Relaxed surfaces of CuNiAl3 (P-3m1)

Miller indices refer to the conventional cell with roughly a = 4.1 Å, c = 9.9 Å. A slab's termination, or an adsorbate's site, needn't be the most stable one. Unless it was free, the lattice is the bulk crystal's, which may come from another functional.

A (10-12) slab (18 Al, 6 Cu and 6 Ni atoms), relaxed in r2SCAN:
30
Lattice="4.0549 0 0 0 12.1115 0 0 0 22.6698" pbc="T T F"
Al 0 5.752 7.405
Ni 2.027 4.459 7.678
Al 0 3.176 7.893
Al 2.027 9.368 8.301
Cu 2.027 1.918 8.54
Cu 0 7.991 8.489
Al 0 0.502 8.77
Al 2.027 6.619 8.875
Ni 2.027 11.506 9.445
Al 0 10.055 9.86
Al 2.027 3.97 9.963
Ni 0 2.538 10.342
Al 0 7.438 10.905
Al 2.027 1.396 10.988
Cu 2.027 6.003 11.335
Cu 0 12.058 11.335
Al 2.027 10.609 11.682
Al 0 4.567 11.765
Ni 0 9.467 12.328
Al 2.027 8.035 12.706
Al 0 1.95 12.809
Ni 2.027 0.5 13.225
Al 2.027 5.386 13.794
Al 0 11.503 13.9
Cu 2.027 10.087 14.13
Cu 0 4.014 14.18
Al 2.027 2.637 14.369
Al 0 8.829 14.777
Ni 2.027 7.546 14.992
Al 0 6.254 15.264

A (10-12) slab with H added as an adsorbate (36 Al, 12 Cu, 1 H and 12 Ni atoms), relaxed in r2SCAN with the first 36 atoms held:
61
Lattice="8.1097 0 0 0 12.1115 0 0 0 22.6698" pbc="T T F"
Al 0 5.752 6.155
Al 4.055 5.752 6.155
Ni 2.027 4.459 6.428
Ni 6.082 4.459 6.428
Al 0 3.176 6.643
Al 4.055 3.176 6.643
Al 2.027 9.368 7.051
Al 6.082 9.368 7.051
Cu 0 7.991 7.239
Cu 4.055 7.991 7.239
Cu 2.027 1.918 7.29
Cu 6.082 1.918 7.29
Al 0 0.502 7.52
Al 4.055 0.502 7.52
Al 2.027 6.619 7.625
Al 6.082 6.619 7.625
Ni 2.027 11.506 8.195
Ni 6.082 11.506 8.195
Al 0 10.055 8.61
Al 4.055 10.055 8.61
Al 2.027 3.97 8.713
Al 6.082 3.97 8.713
Ni 0 2.538 9.092
Ni 4.055 2.538 9.092
Al 2.027 1.396 9.738
Al 6.082 1.396 9.738
Al 0 7.438 9.655
Al 4.055 7.438 9.655
Cu 2.027 6.003 10.085
Cu 6.082 6.003 10.085
Cu 0 12.058 10.085
Cu 4.055 12.058 10.085
Al 2.027 10.609 10.432
Al 6.082 10.609 10.432
Al 0 4.567 10.515
Al 4.055 4.567 10.515
Ni 0.008 9.464 11.088
Ni 4.045 9.458 11.094
Al 2.026 8.023 11.436
Al 6.085 8.024 11.45
Al 0.002 1.955 11.562
Al 4.052 1.956 11.56
Ni 2.023 0.5 11.979
Ni 6.081 0.51 11.97
Al 2.026 5.401 12.547
Al 6.085 5.39 12.544
Al 4.059 11.512 12.638
Al 8.096 11.509 12.649
Cu 0.006 4.025 12.936
Cu 4.049 4.022 12.933
Cu 2.016 10.105 12.891
Cu 6.071 10.101 12.892
Al 2.028 2.643 13.116
Al 6.082 2.65 13.109
Al 4.094 8.78 13.472
Al 8.057 8.779 13.459
Ni 6.075 7.518 13.752
Ni 2.028 7.608 13.78
Al 0.006 6.243 14.038
Al 4.052 6.23 14.035
H 2.346 9.105 14.331

A (10-12) slab with H added as an adsorbate (36 Al, 12 Cu, 1 H and 12 Ni atoms), relaxed in r2SCAN with the first 36 atoms held:
61
Lattice="8.1097 0 0 0 12.1115 0 0 0 22.6698" pbc="T T F"
Al 0 5.752 6.155
Al 4.055 5.752 6.155
Ni 2.027 4.459 6.428
Ni 6.082 4.459 6.428
Al 0 3.176 6.643
Al 4.055 3.176 6.643
Al 2.027 9.368 7.051
Al 6.082 9.368 7.051
Cu 0 7.991 7.239
Cu 4.055 7.991 7.239
Cu 2.027 1.918 7.29
Cu 6.082 1.918 7.29
Al 0 0.502 7.52
Al 4.055 0.502 7.52
Al 2.027 6.619 7.625
Al 6.082 6.619 7.625
Ni 2.027 11.506 8.195
Ni 6.082 11.506 8.195
Al 0 10.055 8.61
Al 4.055 10.055 8.61
Al 2.027 3.97 8.713
Al 6.082 3.97 8.713
Ni 0 2.538 9.092
Ni 4.055 2.538 9.092
Al 2.027 1.396 9.738
Al 6.082 1.396 9.738
Al 0 7.438 9.655
Al 4.055 7.438 9.655
Cu 2.027 6.003 10.085
Cu 6.082 6.003 10.085
Cu 0 12.058 10.085
Cu 4.055 12.058 10.085
Al 2.027 10.609 10.432
Al 6.082 10.609 10.432
Al 0 4.567 10.515
Al 4.055 4.567 10.515
Ni 4.057 9.467 11.046
Ni 0.001 9.469 11.054
Al 6.096 8.042 11.444
Al 2.023 8.022 11.509
Al 4.048 1.956 11.561
Al 8.108 1.952 11.563
Ni 2.027 0.51 11.974
Ni 6.081 0.505 11.978
Al 2.017 5.383 12.502
Al 6.053 5.402 12.555
Al 0 11.488 12.649
Al 4.056 11.488 12.643
Cu 4.035 4.028 12.947
Cu 8.099 4.021 12.935
Cu 2.03 10.093 12.881
Cu 6.087 10.086 12.887
Al 2.02 2.649 13.125
Al 6.072 2.649 13.118
Al 0.014 8.795 13.481
Al 4.051 8.801 13.457
Ni 6.067 7.54 13.733
Ni 2.026 7.461 13.865
Al 8.091 6.242 14.016
Al 4.033 6.245 14.098
H 2.585 6.702 15.129

A (10-12) slab with H added as an adsorbate (36 Al, 12 Cu, 1 H and 12 Ni atoms), relaxed in r2SCAN with the first 36 atoms held:
61
Lattice="8.1097 0 0 0 12.1115 0 0 0 22.6698" pbc="T T F"
Al 0 5.752 6.155
Al 4.055 5.752 6.155
Ni 2.027 4.459 6.428
Ni 6.082 4.459 6.428
Al 0 3.176 6.643
Al 4.055 3.176 6.643
Al 2.027 9.368 7.051
Al 6.082 9.368 7.051
Cu 0 7.991 7.239
Cu 4.055 7.991 7.239
Cu 2.027 1.918 7.29
Cu 6.082 1.918 7.29
Al 0 0.502 7.52
Al 4.055 0.502 7.52
Al 2.027 6.619 7.625
Al 6.082 6.619 7.625
Ni 2.027 11.506 8.195
Ni 6.082 11.506 8.195
Al 0 10.055 8.61
Al 4.055 10.055 8.61
Al 2.027 3.97 8.713
Al 6.082 3.97 8.713
Ni 0 2.538 9.092
Ni 4.055 2.538 9.092
Al 2.027 1.396 9.738
Al 6.082 1.396 9.738
Al 0 7.438 9.655
Al 4.055 7.438 9.655
Cu 2.027 6.003 10.085
Cu 6.082 6.003 10.085
Cu 0 12.058 10.085
Cu 4.055 12.058 10.085
Al 2.027 10.609 10.432
Al 6.082 10.609 10.432
Al 0 4.567 10.515
Al 4.055 4.567 10.515
Ni 4.054 9.463 11.075
Ni 8.108 9.473 11.075
Al 2.02 8.032 11.449
Al 0 1.953 11.528
Al 6.088 8.029 11.457
Al 4.019 1.954 11.555
Ni 2.012 0.515 11.98
Ni 6.068 0.508 11.974
Al 2.029 5.409 12.49
Al 6.059 5.384 12.558
Al 4.04 11.499 12.644
Al 8.097 11.515 12.655
Cu 4.018 4.016 12.934
Cu 2.014 10.09 12.88
Cu 6.068 10.091 12.879
Cu 8.104 3.986 13.014
Al 6.036 2.637 13.082
Al 2.009 2.622 13.188
Al 4.038 8.83 13.524
Al 8.093 8.854 13.535
Ni 2.008 7.549 13.737
Ni 6.063 7.552 13.749
Al 4.023 6.253 14.005
Al 8.097 6.295 13.968
H 0.694 3.183 14.271
